Relaxed structures from a DFT study of atomic H adsorbed on AlN(10-10), with one F on each top Al and one H on each top N

They can include metastable forms and reference structures, such as a clean host or a free molecule. Learned potentials proposed many of the starting structures, and made any amorphous part.

A slab (Al48F12H13N48, net moment 1 μB), relaxed in r2SCAN+rVV10 with the first 60 atoms held:
121
Lattice="10.556 0 0 -4.6852 8.7729 0 0 0 29" pbc="T T F"
F 1.662 0.183 5
F 4.399 1.645 5
F 7.137 3.107 5
F -0.681 4.57 5
F 2.057 6.031 5
F 4.794 7.494 5
H 8.136 1.237 5.637
H 0.318 2.699 5.636
H 3.056 4.161 5.636
H 5.794 5.623 5.637
H -2.025 7.085 5.637
H 0.713 8.548 5.637
Al 1.38 0.71 6.552
N 8.307 0.917 6.597
Al 4.118 2.172 6.552
N 0.489 2.379 6.597
Al 6.856 3.635 6.552
N 3.227 3.841 6.597
Al -0.963 5.097 6.552
N 5.964 5.304 6.597
Al 1.775 6.559 6.552
N -1.854 6.766 6.597
Al 4.513 8.021 6.552
N 0.884 8.228 6.597
Al 6.636 0.751 7.45
Al -1.182 2.213 7.45
Al 1.556 3.675 7.45
Al 4.294 5.137 7.45
Al -3.524 6.599 7.45
Al -0.787 8.061 7.45
N 3.015 0.944 7.467
N 5.753 2.406 7.467
N -2.066 3.868 7.467
N 0.672 5.33 7.467
N 3.41 6.792 7.467
N -4.408 8.254 7.467
Al 0 0 9.25
N 6.924 0.213 9.236
Al 2.738 1.462 9.25
N -0.894 1.675 9.236
Al 5.476 2.924 9.25
N 1.843 3.137 9.236
Al -2.342 4.386 9.25
N 4.581 4.599 9.236
Al 0.395 5.848 9.25
N -3.237 6.062 9.236
Al 3.133 7.311 9.25
N -0.499 7.524 9.236
Al 5.278 0.001 10.14
Al 8.015 1.463 10.14
Al 0.197 2.925 10.14
Al 2.935 4.387 10.14
Al 5.673 5.849 10.14
Al -2.146 7.311 10.14
N 1.646 0.213 10.15
N 4.383 1.675 10.15
N 7.121 3.137 10.151
N -0.697 4.6 10.151
N 2.041 6.062 10.15
N 4.779 7.524 10.15
Al 1.369 0.732 11.94
N 8.293 0.944 11.929
Al 4.107 2.194 11.94
N 0.474 2.406 11.929
Al 6.844 3.656 11.94
N 3.212 3.868 11.929
Al -0.974 5.119 11.941
N 5.95 5.33 11.929
Al 1.764 6.58 11.94
N -1.868 6.792 11.929
Al 4.501 8.043 11.94
N 0.87 8.255 11.929
Al 6.647 0.731 12.829
N 3.015 0.944 12.843
Al -1.171 2.193 12.829
N 5.753 2.406 12.843
Al 1.567 3.655 12.829
N -2.066 3.868 12.844
Al 4.304 5.118 12.829
N 0.672 5.33 12.844
Al -3.514 6.58 12.829
N 3.41 6.793 12.844
Al -0.776 8.042 12.829
N -4.409 8.254 12.843
Al 10.544 0.02 14.628
N 6.924 0.212 14.612
Al 2.727 1.481 14.628
N -0.895 1.675 14.611
Al 5.466 2.945 14.628
N 1.844 3.136 14.612
Al -2.352 4.406 14.629
N 4.582 4.599 14.611
Al 0.385 5.868 14.629
N -3.236 6.061 14.612
Al 3.122 7.33 14.629
N -0.499 7.523 14.612
N 1.659 0.185 15.477
Al 8.026 1.442 15.526
N 4.399 1.649 15.477
Al 0.209 2.903 15.526
N 7.136 3.111 15.482
Al 2.947 4.365 15.526
N -0.682 4.572 15.482
Al 5.684 5.829 15.526
N 2.055 6.034 15.482
Al -2.134 7.291 15.526
N 4.792 7.497 15.482
Al 0.603 8.753 15.526
H 1.494 0.506 16.439
H 4.224 1.963 16.439
H 6.965 3.431 16.442
H -0.853 4.892 16.442
H 1.885 6.354 16.442
H 4.622 7.817 16.442
F 8.308 0.915 17.078
F 0.491 2.376 17.078
F 3.228 3.838 17.078
F 5.965 5.302 17.078
F -1.854 6.761 17.079
F 0.888 8.226 17.078
H 3.152 0.696 18.134

A slab (Al48F12H13N48, net moment 1 μB), relaxed in r2SCAN+rVV10 with the first 60 atoms held:
121
Lattice="10.556 0 0 -4.6852 8.7729 0 0 0 29" pbc="T T F"
F 1.662 0.183 5
F 4.399 1.645 5
F 7.137 3.107 5
F -0.681 4.57 5
F 2.057 6.031 5
F 4.794 7.494 5
H 8.136 1.237 5.637
H 0.318 2.699 5.636
H 3.056 4.161 5.636
H 5.794 5.623 5.637
H -2.025 7.085 5.637
H 0.713 8.548 5.637
Al 1.38 0.71 6.552
N 8.307 0.917 6.597
Al 4.118 2.172 6.552
N 0.489 2.379 6.597
Al 6.856 3.635 6.552
N 3.227 3.841 6.597
Al -0.963 5.097 6.552
N 5.964 5.304 6.597
Al 1.775 6.559 6.552
N -1.854 6.766 6.597
Al 4.513 8.021 6.552
N 0.884 8.228 6.597
Al 6.636 0.751 7.45
Al -1.182 2.213 7.45
Al 1.556 3.675 7.45
Al 4.294 5.137 7.45
Al -3.524 6.599 7.45
Al -0.787 8.061 7.45
N 3.015 0.944 7.467
N 5.753 2.406 7.467
N -2.066 3.868 7.467
N 0.672 5.33 7.467
N 3.41 6.792 7.467
N -4.408 8.254 7.467
Al 0 0 9.25
N 6.924 0.213 9.236
Al 2.738 1.462 9.25
N -0.894 1.675 9.236
Al 5.476 2.924 9.25
N 1.843 3.137 9.236
Al -2.342 4.386 9.25
N 4.581 4.599 9.236
Al 0.395 5.848 9.25
N -3.237 6.062 9.236
Al 3.133 7.311 9.25
N -0.499 7.524 9.236
Al 5.278 0.001 10.14
Al 8.015 1.463 10.14
Al 0.197 2.925 10.14
Al 2.935 4.387 10.14
Al 5.673 5.849 10.14
Al -2.146 7.311 10.14
N 1.646 0.213 10.15
N 4.383 1.675 10.15
N 7.121 3.137 10.151
N -0.697 4.6 10.151
N 2.041 6.062 10.15
N 4.779 7.524 10.15
Al 1.378 0.743 11.937
N 8.29 0.949 11.93
Al 4.109 2.197 11.942
N 0.477 2.41 11.929
Al 6.852 3.642 11.943
N 3.215 3.873 11.932
Al -0.978 5.118 11.943
N 5.963 5.307 11.907
Al 1.75 6.579 11.937
N -1.873 6.793 11.932
Al 4.496 8.053 11.937
N 0.865 8.255 11.929
Al 6.646 0.727 12.833
N 3.018 0.947 12.847
Al -1.167 2.192 12.833
N 5.754 2.401 12.849
Al 1.569 3.658 12.833
N -2.062 3.864 12.849
Al 4.314 5.118 12.841
N 0.668 5.329 12.847
Al 7.036 6.572 12.841
N 3.389 6.805 12.845
Al -0.779 8.041 12.833
N -4.407 8.279 12.845
H 5.318 6.515 13.68
Al -0.013 0.028 14.647
N 6.923 0.217 14.618
Al 2.728 1.481 14.633
N -0.896 1.679 14.619
Al 5.468 2.931 14.638
N 1.84 3.133 14.615
Al -2.343 4.397 14.638
N 4.567 4.568 14.63
Al 0.386 5.867 14.633
N -3.203 6.056 14.631
Al 3.118 7.337 14.647
N -0.493 7.524 14.615
N 1.663 0.185 15.488
Al 8.026 1.444 15.536
N 4.396 1.641 15.493
Al 0.211 2.902 15.535
N 7.136 3.11 15.487
Al 2.937 4.358 15.541
N -0.674 4.57 15.493
Al 5.681 5.835 15.513
N 2.055 6.032 15.488
Al -2.121 7.294 15.541
N 4.782 7.519 15.527
Al 0.605 8.75 15.535
H 1.495 0.507 16.449
H 6.962 3.437 16.445
H 1.881 6.35 16.449
H 4.224 1.965 16.451
H -0.848 4.894 16.451
H 4.611 7.839 16.488
F 8.3 0.931 17.094
F 0.49 2.363 17.083
F 3.2 3.828 17.095
F 5.966 5.3 17.064
F -1.827 6.781 17.095
F 0.898 8.218 17.083

A slab (Al48F12H13N48, net moment 1 μB), relaxed in r2SCAN+rVV10 with the first 60 atoms held:
121
Lattice="10.556 0 0 -4.6852 8.7729 0 0 0 29" pbc="T T F"
F 1.66 0.18 5
F 4.4 1.64 5
F 7.14 3.11 5
F -0.68 4.57 5
F 2.06 6.03 5
F 4.79 7.49 5
H 8.14 1.24 5.64
H 0.32 2.7 5.64
H 3.06 4.16 5.64
H 5.79 5.62 5.64
H -2.02 7.08 5.64
H 0.71 8.55 5.64
Al 1.38 0.71 6.55
Al 4.12 2.17 6.55
Al 6.86 3.64 6.55
Al -0.96 5.1 6.55
Al 1.78 6.56 6.55
Al 4.51 8.02 6.55
N 8.31 0.92 6.6
N 0.49 2.38 6.6
N 3.23 3.84 6.6
N 5.96 5.3 6.6
N -1.85 6.77 6.6
N 0.88 8.23 6.6
Al 6.64 0.75 7.45
Al -1.18 2.21 7.45
Al 1.56 3.68 7.45
Al 4.29 5.14 7.45
Al -3.52 6.6 7.45
Al -0.79 8.06 7.45
N 3.02 0.94 7.47
N 5.75 2.41 7.47
N 8.486 3.87 7.47
N 0.67 5.33 7.47
N 3.41 6.79 7.47
N 6.146 8.25 7.47
Al 0 0 9.25
N 6.92 0.21 9.24
Al 2.74 1.46 9.25
N -0.89 1.68 9.24
Al 5.48 2.92 9.25
N 1.84 3.14 9.24
Al -2.34 4.39 9.25
N 4.58 4.6 9.24
Al 0.4 5.85 9.25
N 7.316 6.06 9.24
Al 3.13 7.31 9.25
N -0.5 7.52 9.24
Al 5.28 0 10.14
Al 8.02 1.46 10.14
Al 0.2 2.92 10.14
Al 2.94 4.39 10.14
Al 5.67 5.85 10.14
Al -2.15 7.31 10.14
N 1.65 0.21 10.15
N 4.38 1.68 10.15
N 7.12 3.14 10.15
N -0.7 4.6 10.15
N 2.04 6.06 10.15
N 4.78 7.52 10.15
Al 1.37 0.73 11.941
N 8.294 0.942 11.929
Al 4.106 2.195 11.941
N 0.476 2.404 11.93
Al 6.844 3.657 11.939
N 3.212 3.869 11.93
Al -0.975 5.118 11.939
N 5.949 5.331 11.93
Al 1.764 6.58 11.941
N -1.869 6.792 11.93
Al 4.503 8.041 11.941
N 0.871 8.254 11.929
Al 6.647 0.731 12.829
N 3.016 0.944 12.844
Al -1.171 2.193 12.829
N 5.753 2.406 12.844
Al 1.567 3.655 12.829
N -2.066 3.867 12.843
Al 4.305 5.117 12.83
N 0.672 5.33 12.842
Al -3.514 6.579 12.83
N 3.41 6.792 12.843
Al -0.776 8.041 12.828
N -4.408 8.254 12.844
Al -0.01 0.019 14.629
N 6.925 0.213 14.611
Al 2.728 1.481 14.629
N -0.894 1.674 14.612
Al 5.465 2.943 14.629
N 1.844 3.136 14.612
Al 8.202 4.405 14.628
N 4.581 4.598 14.613
Al 0.385 5.867 14.627
N -3.237 6.061 14.612
Al 3.123 7.331 14.628
N -0.499 7.522 14.611
N 1.661 0.185 15.482
Al 8.027 1.442 15.526
N 4.398 1.647 15.482
Al 0.209 2.905 15.526
N 7.135 3.11 15.482
Al 2.946 4.366 15.526
N -0.684 4.572 15.477
Al 5.684 5.828 15.527
N 2.056 6.035 15.477
Al -2.133 7.289 15.526
N 4.793 7.497 15.482
Al 0.604 8.751 15.526
H 1.49 0.505 16.442
H 4.228 1.967 16.443
H 6.965 3.43 16.442
H -0.846 4.892 16.44
H 1.88 6.348 16.44
H 4.622 7.817 16.442
F 8.309 0.915 17.078
F 0.488 2.376 17.079
F 3.228 3.84 17.079
F 5.965 5.301 17.079
F -1.852 6.764 17.079
F 0.886 8.226 17.078
H 0.772 5.132 18.143
